Relaxed structures from a DFT study of the reaction H2O → OH* + H* (dissociative adsorption) on Ru(0001), with a quarter layer of O in hcp hollows (2×2)

They can include metastable forms and reference structures, such as a clean host or a free molecule. Learned potentials proposed many of the starting structures, and made any amorphous part.

A slab (H2O5Ru64), relaxed in r2SCAN+rVV10 with the first 32 atoms held:
71
Lattice="10.788 0 0 -5.394 9.3427 0 0 0 22.5" pbc="T T F"
Ru 0 1.557 6
Ru 2.697 1.557 6
Ru 5.394 1.557 6
Ru 8.091 1.557 6
Ru -1.348 3.893 6
Ru 1.348 3.893 6
Ru 4.045 3.893 6
Ru 6.743 3.893 6
Ru -2.697 6.228 6
Ru 0 6.228 6
Ru 2.697 6.228 6
Ru 5.394 6.228 6
Ru -4.045 8.564 6
Ru -1.348 8.564 6
Ru 1.348 8.564 6
Ru 4.045 8.564 6
Ru 1.348 0.779 8.126
Ru 4.045 0.779 8.126
Ru 6.743 0.779 8.126
Ru 9.44 0.779 8.126
Ru 0 3.114 8.126
Ru 2.697 3.114 8.126
Ru 5.394 3.114 8.126
Ru 8.091 3.114 8.126
Ru -1.348 5.45 8.126
Ru 1.348 5.45 8.126
Ru 4.045 5.45 8.126
Ru 6.743 5.45 8.126
Ru -2.697 7.786 8.126
Ru 0 7.786 8.126
Ru 2.697 7.786 8.126
Ru 5.394 7.786 8.126
Ru -0.005 1.562 10.219
Ru 5.39 1.559 10.216
Ru -2.7 6.231 10.217
Ru 2.69 6.231 10.217
Ru 2.693 1.529 10.28
Ru 8.089 1.529 10.279
Ru -1.325 3.913 10.28
Ru 1.32 3.911 10.28
Ru 4.068 3.907 10.275
Ru 6.716 3.906 10.275
Ru -0.003 6.2 10.28
Ru 5.39 6.203 10.274
Ru -4.025 8.581 10.277
Ru -1.375 8.58 10.277
Ru 1.37 8.582 10.276
Ru 4.02 8.581 10.277
Ru 2.692 3.118 12.275
Ru 8.09 3.117 12.275
Ru -0.002 7.786 12.275
Ru 5.39 7.779 12.302
Ru 1.43 0.744 12.365
Ru 3.964 0.734 12.371
Ru 6.818 0.734 12.371
Ru 9.351 0.743 12.366
Ru -0.003 3.215 12.377
Ru 5.391 3.207 12.37
Ru -1.279 5.412 12.382
Ru 1.271 5.411 12.383
Ru 4.115 5.394 12.354
Ru 6.666 5.393 12.356
Ru -2.69 7.88 12.361
Ru 2.685 7.879 12.36
O -0.003 1.556 13.491
O 5.39 1.561 13.5
O -2.73 6.244 13.523
O 2.724 6.244 13.523
O 5.392 7.69 14.54
H 4.614 7.172 14.797
H 6.165 7.167 14.803

A slab (H2O5Ru64), relaxed in r2SCAN+rVV10 with the first 32 atoms held:
71
Lattice="10.788 0 0 -5.394 9.3427 0 0 0 22.5" pbc="T T F"
Ru 0 1.557 6
Ru 2.697 1.557 6
Ru 5.394 1.557 6
Ru 8.091 1.557 6
Ru -1.348 3.893 6
Ru 1.349 3.893 6
Ru 4.046 3.893 6
Ru 6.743 3.893 6
Ru -2.697 6.229 6
Ru 0 6.229 6
Ru 2.697 6.229 6
Ru 5.394 6.229 6
Ru -4.045 8.564 6
Ru -1.348 8.564 6
Ru 1.349 8.564 6
Ru 4.046 8.564 6
Ru 1.349 0.779 8.126
Ru 4.045 0.779 8.126
Ru 6.743 0.779 8.126
Ru 9.44 0.779 8.126
Ru 0 3.114 8.126
Ru 2.697 3.114 8.126
Ru 5.394 3.114 8.126
Ru 8.091 3.114 8.126
Ru -1.348 5.45 8.126
Ru 1.349 5.45 8.126
Ru 4.046 5.45 8.126
Ru 6.743 5.45 8.126
Ru -2.697 7.786 8.126
Ru 0 7.786 8.126
Ru 2.697 7.786 8.126
Ru 5.394 7.786 8.126
Ru 0.007 1.555 10.217
Ru 5.383 1.562 10.232
Ru -2.703 6.234 10.229
Ru 2.697 6.231 10.216
Ru -1.375 8.579 10.235
Ru 2.702 1.538 10.276
Ru 8.093 1.534 10.271
Ru -1.326 3.902 10.267
Ru 1.326 3.911 10.273
Ru 4.065 3.91 10.266
Ru 6.716 3.907 10.27
Ru 0.008 6.202 10.274
Ru 5.39 6.201 10.262
Ru -4.024 8.567 10.288
Ru 1.374 8.572 10.276
Ru 4.019 8.581 10.271
Ru 2.7 3.108 12.272
Ru 8.089 3.115 12.269
Ru -0.021 7.798 12.274
Ru 5.373 7.772 12.294
Ru 6.839 0.739 12.357
Ru 9.361 0.733 12.372
Ru 1.39 0.778 12.381
Ru 3.979 0.754 12.406
Ru 0.003 3.212 12.366
Ru 5.392 3.224 12.36
Ru -1.264 5.379 12.354
Ru 1.275 5.407 12.366
Ru 4.123 5.412 12.364
Ru 6.655 5.395 12.363
Ru 2.702 7.876 12.364
Ru -2.689 7.842 12.455
H -4.129 8.525 13.406
O -0.042 1.611 13.521
O 5.453 1.616 13.491
O -2.691 6.101 13.514
O 2.697 6.231 13.503
O -1.221 8.506 13.878
H -1.246 8.509 14.843

A slab (H2O5Ru64), relaxed in r2SCAN+rVV10 with the first 32 atoms held:
71
Lattice="10.788 0 0 -5.394 9.3427 0 0 0 22.5" pbc="T T F"
Ru 0 1.557 6
Ru 2.697 1.557 6
Ru 5.394 1.557 6
Ru 8.091 1.557 6
Ru -1.348 3.893 6
Ru 1.349 3.893 6
Ru 4.046 3.893 6
Ru 6.743 3.893 6
Ru -2.697 6.229 6
Ru 0 6.229 6
Ru 2.697 6.229 6
Ru 5.394 6.229 6
Ru -4.045 8.564 6
Ru -1.348 8.564 6
Ru 1.349 8.564 6
Ru 4.046 8.564 6
Ru 1.349 0.779 8.126
Ru 4.045 0.779 8.126
Ru 6.743 0.779 8.126
Ru 9.44 0.779 8.126
Ru 0 3.114 8.126
Ru 2.697 3.114 8.126
Ru 5.394 3.114 8.126
Ru 8.091 3.114 8.126
Ru -1.348 5.45 8.126
Ru 1.349 5.45 8.126
Ru 4.046 5.45 8.126
Ru 6.743 5.45 8.126
Ru -2.697 7.786 8.126
Ru 0 7.786 8.126
Ru 2.697 7.786 8.126
Ru 5.394 7.786 8.126
Ru -0.004 1.562 10.219
Ru 5.39 1.557 10.214
Ru -2.698 6.23 10.222
Ru 2.688 6.229 10.222
Ru 2.693 1.53 10.278
Ru 8.088 1.53 10.278
Ru -1.325 3.907 10.275
Ru 1.321 3.906 10.275
Ru 4.065 3.907 10.278
Ru 6.718 3.906 10.278
Ru -0.003 6.2 10.276
Ru 5.391 6.215 10.276
Ru -4.032 8.573 10.271
Ru -1.372 8.579 10.28
Ru 1.367 8.58 10.28
Ru 4.026 8.574 10.271
Ru 2.685 3.113 12.277
Ru 8.097 3.112 12.276
Ru -0.003 7.783 12.277
Ru 5.39 7.797 12.323
Ru 1.435 0.745 12.361
Ru 3.963 0.735 12.366
Ru 6.82 0.735 12.367
Ru 9.347 0.744 12.364
Ru -0.003 3.21 12.369
Ru 5.391 3.172 12.372
Ru -1.272 5.402 12.369
Ru 1.265 5.401 12.371
Ru 4.092 5.404 12.364
Ru 6.69 5.403 12.366
Ru -2.685 7.88 12.364
Ru 2.68 7.879 12.363
O 5.39 1.525 13.509
O -0.003 1.558 13.481
H 5.391 4.672 13.527
O -2.676 6.243 13.5
O 2.67 6.243 13.499
O 5.395 7.94 14.258
H 5.4 7.083 14.705

A slab (H2O5Ru64), relaxed in r2SCAN+rVV10 with the first 32 atoms held:
71
Lattice="10.788 0 0 -5.394 9.3427 0 0 0 22.5" pbc="T T F"
Ru 0 1.557 6
Ru 2.697 1.557 6
Ru 5.394 1.557 6
Ru 8.091 1.557 6
Ru -1.348 3.893 6
Ru 1.349 3.893 6
Ru 4.046 3.893 6
Ru 6.743 3.893 6
Ru -2.697 6.229 6
Ru 0 6.229 6
Ru 2.697 6.229 6
Ru 5.394 6.229 6
Ru -4.045 8.564 6
Ru -1.348 8.564 6
Ru 1.349 8.564 6
Ru 4.046 8.564 6
Ru 1.349 0.779 8.126
Ru 4.045 0.779 8.126
Ru 6.743 0.779 8.126
Ru 9.44 0.779 8.126
Ru 0 3.114 8.126
Ru 2.697 3.114 8.126
Ru 5.394 3.114 8.126
Ru 8.091 3.114 8.126
Ru -1.348 5.45 8.126
Ru 1.349 5.45 8.126
Ru 4.046 5.45 8.126
Ru 6.743 5.45 8.126
Ru -2.697 7.786 8.126
Ru 0 7.786 8.126
Ru 2.697 7.786 8.126
Ru 5.394 7.786 8.126
Ru 0.005 1.557 10.218
Ru 5.387 1.557 10.226
Ru -2.705 6.235 10.23
Ru 2.695 6.23 10.217
Ru -1.377 8.568 10.247
Ru 2.688 1.532 10.266
Ru 8.086 1.531 10.277
Ru -1.327 3.895 10.265
Ru 1.322 3.91 10.271
Ru 4.067 3.91 10.266
Ru 6.714 3.902 10.271
Ru 0.006 6.204 10.272
Ru 5.39 6.202 10.266
Ru -4.024 8.567 10.283
Ru 1.376 8.57 10.275
Ru 4.02 8.575 10.276
Ru 3.965 0.782 12.346
Ru 2.693 3.115 12.266
Ru 8.088 3.113 12.271
Ru -1.268 5.367 12.344
Ru -0.036 7.793 12.286
Ru 5.394 7.774 12.296
Ru 6.831 0.731 12.364
Ru 9.359 0.729 12.368
Ru 1.416 0.77 12.386
Ru 0.001 3.206 12.367
Ru 5.39 3.22 12.361
Ru 1.272 5.405 12.365
Ru 4.122 5.412 12.364
Ru 6.654 5.39 12.363
Ru 2.701 7.871 12.367
Ru -2.653 7.854 12.508
H -4.104 8.516 13.433
O -0.038 1.595 13.51
O 5.414 1.581 13.473
O -2.694 6.075 13.525
O 2.696 6.227 13.501
O -1.137 8.185 14.003
H -1.219 7.472 14.654

A slab (H2O5Ru64), relaxed in r2SCAN+rVV10 with the first 32 atoms held:
71
Lattice="10.788 0 0 -5.394 9.3427 0 0 0 22.5" pbc="T T F"
Ru 0 1.557 6
Ru 2.697 1.557 6
Ru 5.394 1.557 6
Ru 8.091 1.557 6
Ru -1.348 3.893 6
Ru 1.348 3.893 6
Ru 4.045 3.893 6
Ru 6.743 3.893 6
Ru -2.697 6.228 6
Ru 0 6.228 6
Ru 2.697 6.228 6
Ru 5.394 6.228 6
Ru -4.045 8.564 6
Ru -1.348 8.564 6
Ru 1.348 8.564 6
Ru 4.045 8.564 6
Ru 1.348 0.779 8.126
Ru 4.045 0.779 8.126
Ru 6.743 0.779 8.126
Ru 9.44 0.779 8.126
Ru 0 3.114 8.126
Ru 2.697 3.114 8.126
Ru 5.394 3.114 8.126
Ru 8.091 3.114 8.126
Ru -1.348 5.45 8.126
Ru 1.348 5.45 8.126
Ru 4.045 5.45 8.126
Ru 6.743 5.45 8.126
Ru -2.697 7.786 8.126
Ru 0 7.786 8.126
Ru 2.697 7.786 8.126
Ru 5.394 7.786 8.126
Ru -0.012 1.564 10.235
Ru 5.401 1.556 10.222
Ru -2.7 6.23 10.221
Ru 2.687 6.236 10.229
Ru 4.014 8.582 10.241
Ru 2.702 1.533 10.27
Ru 8.098 1.537 10.278
Ru -1.328 3.912 10.269
Ru 1.322 3.91 10.268
Ru 4.069 3.904 10.27
Ru 6.716 3.91 10.276
Ru -0.004 6.201 10.267
Ru 5.399 6.202 10.278
Ru -4.02 8.572 10.278
Ru -1.375 8.579 10.276
Ru 1.371 8.568 10.275
Ru 6.787 0.752 12.346
Ru 2.697 3.123 12.267
Ru 8.094 3.112 12.272
Ru 0.013 7.78 12.271
Ru 5.369 7.795 12.277
Ru 3.996 0.745 12.379
Ru 1.423 0.757 12.36
Ru 9.371 0.751 12.412
Ru 0.003 3.223 12.363
Ru 5.398 3.207 12.372
Ru -1.274 5.41 12.368
Ru 1.257 5.396 12.363
Ru 4.125 5.385 12.358
Ru 6.665 5.407 12.369
Ru -2.696 7.848 12.375
Ru 2.684 7.858 12.413
H 2.703 0.004 13.53
O 0.03 1.629 13.508
O 5.413 1.582 13.524
O 2.677 6.149 13.502
O -2.699 6.198 13.517
O 4.121 8.518 13.871
H 4.072 8.541 14.834
